Relaxed surfaces of Lu2O2S (P63/mmc)

Miller indices refer to the conventional cell with roughly a = 3.7 Å, c = 13.1 Å. A slab's termination, or an adsorbate's site, needn't be the most stable one. Unless it was free, the lattice is the bulk crystal's, which may come from another functional.

A (10-10) slab (16 Lu, 16 O and 8 S atoms), relaxed in r2SCAN:
40
Lattice="3.6913 0 0 0 13.051 0 0 0 28.027" pbc="T T F"
S 0 3.263 7.627
O 1.846 7.143 8.705
O 1.846 12.434 8.705
Lu 1.846 1.538 8.798
Lu 1.846 4.988 8.798
Lu 0 7.733 9.672
Lu 0 11.844 9.672
O 0 0.984 9.86
O 0 5.542 9.86
S 1.846 9.788 10.53
S 1.846 3.263 10.952
O 0 7.347 11.843
O 0 12.23 11.843
Lu 0 1.433 11.971
Lu 0 5.092 11.971
Lu 1.846 7.925 12.875
Lu 1.846 11.652 12.875
O 1.846 0.853 13.005
O 1.846 5.672 13.005
S 0 9.788 13.889
S 0 3.263 14.138
O 1.846 7.379 15.022
O 1.846 12.198 15.022
Lu 1.846 1.399 15.152
Lu 1.846 5.126 15.152
Lu 0 7.959 16.056
Lu 0 11.618 16.056
O 0 0.821 16.184
O 0 5.704 16.184
S 1.846 9.788 17.075
S 1.846 3.263 17.497
O 0 7.509 18.167
O 0 12.067 18.167
Lu 0 1.207 18.355
Lu 0 5.318 18.355
Lu 1.846 8.063 19.229
Lu 1.846 11.513 19.229
O 1.846 0.617 19.322
O 1.846 5.908 19.322
S 0 9.788 20.4

A (10-10) slab (16 Lu, 16 O and 8 S atoms), relaxed in r2SCAN with the first 14 atoms held:
40
Lattice="3.6913 0 0 0 13.051 0 0 0 26.9614" pbc="T T F"
Lu 0 1.408 11.882
Lu 0 5.117 11.882
O 0 7.371 11.882
O 0 12.205 11.882
O 1.846 0.846 12.948
O 1.846 5.68 12.948
Lu 1.846 7.934 12.948
Lu 1.846 11.643 12.948
S 0 3.263 14.014
S 0 9.788 14.014
Lu 1.846 1.408 15.079
Lu 1.846 5.117 15.079
O 1.846 7.371 15.079
O 1.846 12.205 15.079
S 0 3.263 7.611
S 0 9.788 7.741
Lu 1.846 1.5 8.766
Lu 1.846 5.025 8.766
O 1.846 7.14 8.777
O 1.846 12.436 8.777
Lu 0 7.852 9.608
Lu 0 11.724 9.608
O 0 0.982 9.83
O 0 5.543 9.83
S 1.846 9.788 10.848
S 1.846 3.263 10.935
Lu 0 7.964 16.042
Lu 0 11.613 16.042
O 0 0.828 16.196
O 0 5.697 16.196
S 1.846 9.788 17.205
S 1.846 3.263 17.493
O 0 7.509 18.239
O 0 12.067 18.239
Lu 0 1.286 18.288
Lu 0 5.24 18.288
Lu 1.846 7.928 19.192
Lu 1.846 11.649 19.192
O 1.846 0.691 19.286
O 1.846 5.834 19.286

A (0001) slab (4 Lu, 4 O and 2 S atoms), relaxed in r2SCAN:
10
Lattice="3.6913 0 0 -1.8456 3.1968 0 0 0 26.5996" pbc="T T F"
O 1.846 1.066 7.593
Lu 0 2.131 8.186
S 0 0 10.038
Lu 0 2.131 11.892
O 1.846 1.066 12.454
O 0 2.131 14.146
Lu 1.846 1.066 14.708
S 0 0 16.561
Lu 1.846 1.066 18.414
O 0 2.131 19.006

A (20-21) slab (28 Lu, 28 O and 14 S atoms), relaxed in r2SCAN with the first 29 atoms held:
70
Lattice="3.6913 0 0 1.8456 26.2971 0 0 0 27.4423" pbc="T T F"
Lu 3.691 0.88 11.625
S 1.846 9.327 11.586
O 3.691 18.333 11.616
Lu 3.691 20.57 11.89
Lu 3.691 4.561 12.076
Lu 3.691 24.252 12.341
O 3.691 6.798 12.35
S 1.846 15.804 12.38
O 1.846 0.192 12.615
O 3.691 11.597 12.938
O 1.846 4.99 13.202
Lu 3.691 13.834 13.212
S 1.846 22.281 13.173
Lu 1.846 7.227 13.476
Lu 3.691 17.515 13.663
Lu 1.846 10.909 13.927
O 3.691 19.753 13.937
S 3.691 2.461 13.966
O 1.846 13.146 14.201
O 3.691 24.551 14.524
Lu 1.846 0.491 14.798
S 3.691 8.938 14.759
O 1.846 17.944 14.789
Lu 1.846 20.181 15.063
Lu 1.846 4.173 15.249
O 1.846 6.41 15.523
Lu 1.846 23.863 15.514
S 3.691 15.416 15.553
O 1.846 26.1 15.788
S 3.691 3.278 7.612
O 3.691 25.511 8.252
Lu 1.846 1.328 8.524
Lu 1.846 4.843 8.95
O 1.846 7.04 9.216
S 3.691 16.193 9.186
Lu 1.846 24.759 9.172
O 3.691 0.7 9.512
O 1.846 12.144 9.83
S 3.691 22.782 9.994
O 3.691 5.294 10.082
Lu 1.846 14.366 10.086
Lu 3.691 7.465 10.247
Lu 1.846 17.947 10.54
Lu 3.691 11.496 10.725
S 1.846 2.876 10.866
O 1.846 20.023 10.909
O 3.691 13.628 11.099
O 1.846 25.007 11.377
O 1.846 11.144 16.07
Lu 1.846 13.378 16.34
S 3.691 21.892 16.335
O 3.691 4.653 16.412
Lu 3.691 6.923 16.571
Lu 1.846 17.291 16.862
Lu 3.691 10.56 17.02
O 1.846 19.46 17.093
O 3.691 12.675 17.282
S 1.846 2.06 17.385
O 1.846 24.046 17.66
O 3.691 17.697 17.918
Lu 1.846 26.171 18.008
S 1.846 8.693 18.08
Lu 3.691 19.874 18.191
Lu 3.691 3.87 18.399
Lu 3.691 23.337 18.627
O 3.691 6.199 18.664
O 3.691 25.523 18.919
O 1.846 4.405 19.448
Lu 1.846 6.468 19.615
S 1.846 21.475 19.582

A (21-30) slab (36 Lu, 36 O and 18 S atoms), relaxed in r2SCAN:
90
Lattice="9.7663 0 0 0 13.051 0 0 0 26.1143" pbc="T T F"
S 0.291 3.263 7.464
O 1.973 7.309 8.1
O 1.973 12.268 8.1
Lu 2.078 1.36 8.226
Lu 2.078 5.165 8.226
S 5.861 9.788 8.342
O 4.095 0.801 8.497
O 4.095 5.725 8.497
Lu 4.017 7.867 8.577
Lu 4.017 11.709 8.577
S 6.452 3.263 8.75
O 8.392 7.174 9.225
O 8.392 12.403 9.225
Lu 8.394 1.497 9.334
Lu 8.394 5.028 9.334
Lu 0.615 7.794 9.655
Lu 0.615 11.783 9.655
O 0.718 0.946 9.788
O 0.718 5.579 9.788
S 2.632 9.788 9.963
S 2.845 3.263 10.072
Lu 4.924 1.446 10.363
Lu 4.924 5.079 10.363
O 4.862 7.368 10.462
O 4.862 12.208 10.462
Lu 6.986 7.89 10.683
Lu 6.986 11.686 10.683
O 6.979 0.883 10.866
O 6.979 5.643 10.866
S 9.003 9.788 11.049
S 9.101 3.263 11.342
O 1.38 7.34 11.674
O 1.38 12.236 11.674
Lu 1.428 1.434 11.784
Lu 1.428 5.092 11.784
O 3.514 0.86 12.053
O 3.514 5.665 12.053
Lu 3.465 7.922 12.073
Lu 3.465 11.655 12.073
S 5.553 9.788 12.342
S 5.614 3.263 12.491
O 7.678 7.384 12.76
O 7.678 12.193 12.76
Lu 7.681 1.393 12.874
Lu 7.681 5.132 12.874
Lu 9.758 7.919 13.24
Lu 9.758 11.658 13.24
O 9.761 0.858 13.355
O 9.761 5.667 13.355
S 2.059 9.788 13.624
S 2.121 3.263 13.772
Lu 4.209 1.396 14.041
Lu 4.209 5.129 14.041
O 4.16 7.386 14.061
O 4.16 12.191 14.061
Lu 6.246 7.959 14.331
Lu 6.246 11.617 14.331
O 6.293 0.815 14.441
O 6.293 5.711 14.441
S 8.339 9.788 14.772
S 8.437 3.263 15.065
O 0.694 7.408 15.248
O 0.694 12.168 15.248
Lu 0.688 1.365 15.432
Lu 0.688 5.161 15.432
O 2.812 0.843 15.652
O 2.812 5.683 15.652
Lu 2.749 7.972 15.751
Lu 2.749 11.605 15.751
S 4.829 9.788 16.043
S 5.041 3.263 16.151
O 6.956 7.472 16.327
O 6.956 12.105 16.327
Lu 7.059 1.269 16.459
Lu 7.059 5.257 16.459
Lu 9.045 8.023 16.78
Lu 9.045 11.554 16.78
O 9.048 0.648 16.889
O 9.048 5.877 16.889
S 1.221 9.788 17.364
Lu 3.657 1.342 17.538
Lu 3.657 5.184 17.538
O 3.579 7.326 17.618
O 3.579 12.25 17.618
S 1.813 3.263 17.772
Lu 5.596 7.886 17.889
Lu 5.596 11.691 17.889
O 5.7 0.783 18.014
O 5.7 5.742 18.014
S 7.382 9.788 18.651
